Relaxed structures from a DFT study of GaEt3 adsorbed on amorphous Si3N4 with 4.3 NH2 and 4.3 NH per nm²

They can include metastable forms and reference structures, such as a clean host or a free molecule. Learned potentials proposed many of the starting structures, and made any amorphous part.

A slab (C6GaH43N46Si31), relaxed in r2SCAN+rVV10 with the first 39 atoms held:
127
Lattice="10.7284 0 0 0.5929 10.8538 0 0 0 30" pbc="T T F"
H 2.188 4.547 5
H 5.754 2.33 5.18
H 10.494 4.261 5.169
H 3.997 7.335 5.398
H 6.981 8.052 5.417
H 3.483 2.948 5.589
H 6.258 10.457 5.727
H 5.228 4.859 5.786
Si 1.007 4.577 5.898
H 1.956 8.568 6.009
H 10.335 1.802 6.179
N 3.734 6.919 6.282
Si 5.192 1.868 6.478
N 3.711 2.662 6.536
N 8.811 6.255 6.483
H 2.967 10.382 6.474
N 5.474 0.144 6.553
H 8.732 0.884 6.606
H 11.187 8.916 6.608
N 0.959 6.191 6.706
Si 7.428 7.49 6.714
N 8.138 0.096 6.828
Si 4.791 5.75 6.882
Si 2.231 7.385 6.867
N 10.335 8.554 7.019
N 1.193 3.546 7.276
Si 10.277 6.88 7.401
N 3.258 10.443 7.433
Si 10.619 2.415 7.501
N 6.178 6.616 7.522
Si 6.697 0.455 7.707
N 6.376 2.136 7.84
Si 2.889 3.427 7.774
Si 9.291 9.658 7.783
Si 8.696 4.95 7.914
N 7.897 8.588 7.904
N 9.094 3.269 7.985
N 3.942 4.813 8.137
N 2.371 7.853 8.543
Si 2.264 0.795 8.616
N 0.543 1.138 8.556
Si 3.489 9.262 8.63
Si 7.495 3.03 8.838
N 9.805 5.958 8.788
N 7.275 4.743 8.893
N 3.074 2.265 9.001
N 4.982 8.625 8.996
Si 6.639 8.92 9.042
Si 6.426 6.204 9.218
N 7.103 10.534 9.341
N 9.647 10.53 9.308
Si 3.928 5.096 9.823
N 3.432 10.562 9.806
Si 10.53 0.266 9.89
Si 1.968 7.08 10.102
N 7.031 7.595 10.108
N 5.012 6.287 10.242
N 2.31 5.352 10.303
N 7.784 2.459 10.456
Si 10.031 5.749 10.452
Si 8.427 10.347 10.505
Si 3.659 2.45 10.621
N 4.641 3.792 10.594
Si 4.708 7.948 10.619
N 0.972 9.679 10.599
N 10.522 4.114 10.842
N 0.385 7.053 10.76
N 3.035 8.001 11.139
N 4.738 1.27 11.242
N 10.485 1.356 11.256
Si 9.419 2.759 11.28
N 8.969 8.87 11.348
Si 4.375 10.707 11.268
Si 1.456 4.244 11.361
Si 10.639 8.583 11.413
Si 6.443 1.778 11.545
H 5.094 4.019 11.474
N 8.728 6.032 11.52
N 2.228 2.71 11.587
Si 7.925 7.524 11.552
N 5.258 9.282 11.589
Si 2.144 9.373 11.842
N 7.377 0.39 11.895
Si 1.265 1.404 12.227
H 8.584 5.333 12.242
N 2.935 10.842 12.311
H 5.809 9.138 12.43
H 7.852 10.674 12.721
N 6.182 2.871 12.829
H 1.253 6.016 12.842
N 8.988 3.174 12.91
N 0.851 8.822 12.867
N 1.445 5.022 12.981
H 4.346 6.35 13.012
N 7.087 7.717 13.046
H 6.863 3.534 13.16
H 6.378 7.046 13.322
H 8.413 2.469 13.362
H 5.359 2.801 13.405
H 9.843 3.196 13.463
H 0.643 4.669 13.501
H 0.927 8.205 13.663
N 0.738 1.871 13.8
H 7.68 7.917 13.841
C 4.275 6.318 14.106
H 10.771 1.25 14.197
H 3.568 2.573 14.278
H 3.164 8.184 14.305
H 1.493 1.974 14.468
H 5.211 5.88 14.477
H 4.896 8.412 14.459
Ga 2.814 5.069 14.643
C 4.078 7.72 14.686
C 3.421 3.229 15.146
H 10.35 4.883 15.29
H 5.526 3.765 15.453
H 1.18 6.855 15.589
H 2.643 2.752 15.755
H 3.974 7.686 15.774
C 1.486 5.854 15.921
C 4.697 3.302 15.994
C 10.978 4.993 16.183
H 5.039 2.318 16.329
H 0.522 3.982 16.499
H 4.537 3.909 16.89
H 2.013 6.025 16.867
H 10.326 5.407 16.959

A slab (C6GaH43N46Si31), relaxed in r2SCAN+rVV10 with the first 39 atoms held:
127
Lattice="10.7284 0 0 0.5929 10.8538 0 0 0 30" pbc="T T F"
H 2.188 4.547 5
H 5.754 2.33 5.18
H 10.494 4.261 5.169
H 3.997 7.335 5.398
H 6.981 8.052 5.417
H 3.483 2.948 5.589
H 6.258 10.457 5.727
H 5.228 4.859 5.786
Si 1.007 4.577 5.898
H 1.956 8.568 6.009
H 10.335 1.802 6.179
N 3.734 6.919 6.282
Si 5.192 1.868 6.478
N 3.711 2.662 6.536
N 8.811 6.255 6.483
H 2.967 10.382 6.474
N 5.474 0.144 6.553
H 8.732 0.884 6.606
H 11.187 8.916 6.608
N 0.959 6.191 6.706
Si 7.428 7.49 6.714
N 8.138 0.096 6.828
Si 4.791 5.75 6.882
Si 2.231 7.385 6.867
N 10.335 8.554 7.019
N 1.193 3.546 7.276
Si 10.277 6.88 7.401
N 3.258 10.443 7.433
Si 10.619 2.415 7.501
N 6.178 6.616 7.522
Si 6.697 0.455 7.707
N 6.376 2.136 7.84
Si 2.889 3.427 7.774
Si 9.291 9.658 7.783
Si 8.696 4.95 7.914
N 7.897 8.588 7.904
N 9.094 3.269 7.985
N 3.942 4.813 8.137
N 2.371 7.853 8.543
Si 2.256 0.792 8.619
N 0.533 1.135 8.568
Si 3.487 9.26 8.628
Si 7.497 3.03 8.841
N 9.799 5.964 8.782
N 7.276 4.742 8.893
N 3.074 2.257 8.995
N 4.982 8.63 9
Si 6.641 8.918 9.04
Si 6.427 6.202 9.216
N 7.106 10.53 9.344
N 9.649 10.502 9.327
Si 3.926 5.091 9.825
N 3.411 10.552 9.814
Si 10.517 0.281 9.914
Si 1.976 7.052 10.094
N 7.039 7.593 10.103
N 5.014 6.286 10.246
N 2.3 5.336 10.273
Si 10.035 5.736 10.437
N 7.791 2.462 10.46
Si 8.421 10.326 10.52
Si 3.659 2.452 10.617
N 4.651 3.787 10.585
Si 4.709 7.946 10.614
N 0.388 7.046 10.738
N 0.939 9.704 10.673
N 10.525 4.109 10.8
N 3.035 7.993 11.128
N 4.739 1.268 11.235
N 10.487 1.368 11.285
Si 9.435 2.781 11.283
Si 4.376 10.708 11.268
Si 1.45 4.261 11.399
Si 10.633 8.546 11.41
N 8.962 8.851 11.406
Si 6.451 1.774 11.541
H 5.1 4.004 11.472
N 8.742 6.023 11.515
N 2.239 2.712 11.583
Si 7.907 7.495 11.56
N 5.257 9.277 11.594
Si 2.166 9.363 11.827
N 7.369 0.38 11.89
Si 1.281 1.419 12.245
H 8.568 5.308 12.214
N 2.935 10.831 12.323
H 5.747 9.121 12.47
H 7.872 10.699 12.741
N 6.196 2.881 12.819
N 9.025 3.216 12.915
N 0.931 8.624 12.899
N 1.462 4.961 12.977
N 6.981 7.571 13.021
H 6.258 6.869 13.133
H 6.957 3.429 13.193
H 0.741 5.638 13.193
H 1.247 7.694 13.177
H 9.861 3.528 13.402
H 8.646 2.45 13.464
H 5.443 2.722 13.47
H 1.488 4.276 13.723
H 9.199 0.257 13.761
N 0.854 1.874 13.847
H 7.546 7.573 13.863
H 10.764 1.422 14.234
H 9.702 6.934 14.209
H 3.383 8.613 14.279
H 1.615 1.742 14.503
H 7.834 9.654 14.492
C 9.739 10.693 14.773
Ga 10.958 9.1 14.872
H 7.053 0.454 15.074
C 8.281 10.415 15.139
C 9.98 7.367 15.182
C 3.121 8.436 15.328
H 2.859 7.378 15.417
H 9.535 0.603 15.46
H 0.955 6.04 15.538
H 9.028 7.592 15.68
H 2.287 10.396 15.663
C 1.983 9.35 15.787
H 4.041 8.589 15.903
C 10.737 6.322 16.007
H 10.165 5.399 16.158
H 8.188 10.034 16.159
H 1.819 9.218 16.863
H 10.99 6.71 16.997

A slab (C6GaH43N46Si31), relaxed in r2SCAN+rVV10 with the first 39 atoms held:
127
Lattice="10.7284 0 0 0.5929 10.8538 0 0 0 30" pbc="T T F"
H 2.188 4.547 5
H 5.754 2.33 5.18
H 10.494 4.261 5.169
H 3.997 7.335 5.398
H 6.981 8.052 5.417
H 3.483 2.948 5.589
H 6.258 10.457 5.727
H 5.228 4.859 5.786
Si 1.007 4.577 5.898
H 1.956 8.568 6.009
H 10.335 1.802 6.179
N 3.734 6.919 6.282
Si 5.192 1.868 6.478
N 3.711 2.662 6.536
N 8.811 6.255 6.483
H 2.967 10.382 6.474
N 5.474 0.144 6.553
H 8.732 0.884 6.606
H 11.187 8.916 6.608
N 0.959 6.191 6.706
Si 7.428 7.49 6.714
N 8.138 0.096 6.828
Si 4.791 5.75 6.882
Si 2.231 7.385 6.867
N 10.335 8.554 7.019
N 1.193 3.546 7.276
Si 10.277 6.88 7.401
N 3.258 10.443 7.433
Si 10.619 2.415 7.501
N 6.178 6.616 7.522
Si 6.697 0.455 7.707
N 6.376 2.136 7.84
Si 2.889 3.427 7.774
Si 9.291 9.658 7.783
Si 8.696 4.95 7.914
N 7.897 8.588 7.904
N 9.094 3.269 7.985
N 3.942 4.813 8.137
N 2.371 7.853 8.543
Si 2.254 0.791 8.619
N 0.532 1.138 8.571
Si 3.484 9.262 8.629
Si 7.495 3.031 8.841
N 9.807 5.944 8.782
N 7.272 4.742 8.888
N 3.08 2.253 8.986
N 4.979 8.631 9.002
Si 6.639 8.921 9.038
Si 6.429 6.203 9.217
N 7.103 10.532 9.343
N 9.647 10.503 9.328
Si 3.931 5.094 9.822
N 3.405 10.552 9.816
Si 10.513 0.284 9.917
Si 1.966 7.063 10.088
N 7.037 7.598 10.1
N 2.31 5.348 10.281
N 5.017 6.286 10.251
Si 10.036 5.746 10.449
N 7.784 2.469 10.463
Si 8.417 10.332 10.521
Si 3.657 2.448 10.607
N 4.647 3.786 10.583
Si 4.705 7.948 10.616
N 11.096 7.08 10.682
N 0.936 9.715 10.687
N 10.528 4.125 10.871
N 3.029 7.988 11.138
N 4.729 1.264 11.237
N 10.475 1.372 11.286
Si 9.422 2.783 11.302
Si 4.36 10.707 11.276
Si 1.464 4.275 11.4
Si 10.621 8.553 11.401
N 8.951 8.862 11.409
Si 6.44 1.776 11.542
H 5.109 3.991 11.466
N 8.722 6.025 11.501
N 2.231 2.706 11.555
Si 7.902 7.503 11.558
N 5.246 9.278 11.6
Si 2.149 9.351 11.848
N 7.365 0.388 11.892
Si 1.273 1.432 12.235
H 8.613 5.352 12.252
N 2.915 10.828 12.333
H 5.747 9.12 12.469
H 7.875 10.705 12.744
N 6.171 2.887 12.818
N 8.983 3.186 12.934
N 1.495 5.127 12.909
N 0.91 8.586 12.898
N 6.977 7.579 13.02
H 2.4 5.523 13.138
H 6.296 6.837 13.14
H 1.161 7.619 13.125
H 6.939 3.419 13.201
H 8.593 2.399 13.447
H 9.817 3.453 13.447
H 5.436 2.689 13.479
H 1.162 4.607 13.713
H 9.276 0.215 13.774
N 0.843 1.974 13.811
H 7.556 7.599 13.854
H 9.662 6.855 14.078
H 0.124 1.438 14.283
H 1.641 2.028 14.433
H 7.835 9.718 14.515
C 9.794 10.655 14.787
Ga 10.892 8.981 14.884
H 2.968 10.615 15.027
H 7.142 0.531 15.086
C 9.85 7.271 15.076
C 8.322 10.46 15.156
H 9.634 0.542 15.473
H 8.866 7.482 15.517
H 2.508 8.194 15.536
H 0.85 6.033 15.57
H 10.04 5.25 15.937
C 10.561 6.216 15.927
C 1.855 8.981 15.937
C 2.627 10.298 16.015
H 8.21 10.09 16.178
H 1.409 0.247 16.418
H 3.51 10.23 16.661
H 1.597 8.644 16.948
H 10.655 6.54 16.966

A slab (C6GaH43N46Si31), relaxed in r2SCAN+rVV10 with the first 39 atoms held:
127
Lattice="10.7284 0 0 0.5929 10.8538 0 0 0 30" pbc="T T F"
H 2.188 4.547 5
H 5.754 2.33 5.18
H 10.494 4.261 5.169
H 3.997 7.335 5.398
H 6.981 8.052 5.417
H 3.483 2.948 5.589
H 6.258 10.457 5.727
H 5.228 4.859 5.786
Si 1.007 4.577 5.898
H 1.956 8.568 6.009
H 10.335 1.802 6.179
N 3.734 6.919 6.282
Si 5.192 1.868 6.478
N 3.711 2.662 6.536
N 8.811 6.255 6.483
H 2.967 10.382 6.474
N 5.474 0.144 6.553
H 8.732 0.884 6.606
H 11.187 8.916 6.608
N 0.959 6.191 6.706
Si 7.428 7.49 6.714
N 8.138 0.096 6.828
Si 4.791 5.75 6.882
Si 2.231 7.385 6.867
N 10.335 8.554 7.019
N 1.193 3.546 7.276
Si 10.277 6.88 7.401
N 3.258 10.443 7.433
Si 10.619 2.415 7.501
N 6.178 6.616 7.522
Si 6.697 0.455 7.707
N 6.376 2.136 7.84
Si 2.889 3.427 7.774
Si 9.291 9.658 7.783
Si 8.696 4.95 7.914
N 7.897 8.588 7.904
N 9.094 3.269 7.985
N 3.942 4.813 8.137
N 2.371 7.853 8.543
Si 2.264 0.795 8.615
N 0.543 1.138 8.555
Si 3.489 9.262 8.631
Si 7.495 3.03 8.837
N 9.804 5.959 8.789
N 7.276 4.743 8.894
N 3.074 2.264 8.999
N 4.982 8.625 8.998
Si 6.639 8.919 9.041
Si 6.425 6.204 9.219
N 7.103 10.533 9.341
N 9.645 10.53 9.308
Si 3.929 5.096 9.825
N 3.433 10.562 9.806
Si 10.529 0.266 9.888
Si 1.967 7.081 10.101
N 7.031 7.595 10.108
N 5.012 6.287 10.246
N 2.311 5.353 10.308
N 7.788 2.458 10.454
Si 10.031 5.751 10.452
Si 8.427 10.344 10.506
Si 3.661 2.45 10.62
N 4.643 3.791 10.593
Si 4.707 7.948 10.619
N 0.972 9.677 10.589
N 10.521 4.113 10.838
N 0.385 7.054 10.76
N 3.034 8.005 11.133
N 4.741 1.27 11.241
N 10.488 1.354 11.255
Si 9.422 2.757 11.278
N 8.969 8.867 11.35
Si 4.377 10.709 11.268
Si 1.453 4.242 11.36
Si 10.64 8.585 11.413
Si 6.448 1.777 11.541
H 5.098 4.011 11.474
N 8.73 6.034 11.525
N 2.228 2.71 11.583
Si 7.921 7.524 11.553
N 5.255 9.28 11.596
Si 2.144 9.379 11.832
N 7.379 0.388 11.894
Si 1.268 1.406 12.227
H 8.581 5.332 12.242
N 2.937 10.844 12.309
H 5.804 9.139 12.439
H 7.855 10.673 12.721
N 6.195 2.888 12.809
H 1.317 6.019 12.846
N 9 3.167 12.913
N 0.858 8.832 12.86
N 1.426 5.013 12.985
N 7.07 7.708 13.043
H 6.9 3.524 13.144
H 6.327 7.06 13.286
H 8.43 2.457 13.361
H 5.406 2.789 13.428
H 3.733 6.99 13.411
H 9.862 3.177 13.458
H 0.578 4.722 13.469
H 4.964 5.777 13.709
H 0.929 8.236 13.671
N 0.749 1.877 13.802
H 7.659 7.848 13.854
H 0.078 1.238 14.214
H 3.668 2.539 14.183
C 4.131 6.32 14.18
H 1.513 2.001 14.457
Ga 2.757 4.961 14.681
H 10.718 6.692 14.856
C 3.516 3.153 15.08
H 5.308 7.924 15.141
H 5.546 3.949 15.339
C 4.607 7.12 15.396
H 2.818 2.59 15.712
H 1.243 7.635 15.67
C 0.586 6.766 15.774
C 4.823 3.32 15.868
H 3.765 7.593 15.908
C 1.386 5.49 16.036
H 5.316 2.368 16.087
H 5.101 6.481 16.133
H 0.698 4.643 16.162
H 10.607 7.002 16.576
H 4.635 3.811 16.826
H 1.904 5.579 16.998

The free adsorbate (C6GaH15), relaxed in r2SCAN+rVV10:
22
C6GaH15
Ga -0.009 -0.007 -0.035
C 1.083 2.662 -0.718
C 1.447 1.18 -0.631
H 1.919 3.276 -1.065
H 0.251 2.831 -1.406
H 0.774 3.057 0.252
H 2.3 1.03 0.041
H 1.793 0.811 -1.604
C -2.834 -0.274 0.821
C -1.809 0.729 0.29
H -2.523 -0.694 1.78
H -3.818 0.178 0.97
H -2.964 -1.115 0.137
H -2.156 1.171 -0.652
H -1.708 1.579 0.974
C 1.781 -2.367 0.016
C 0.329 -1.933 0.212
H 2.144 -2.114 -0.983
H 2.447 -1.872 0.727
H 1.914 -3.445 0.146
H -0.03 -2.215 1.208
H -0.33 -2.47 -0.481
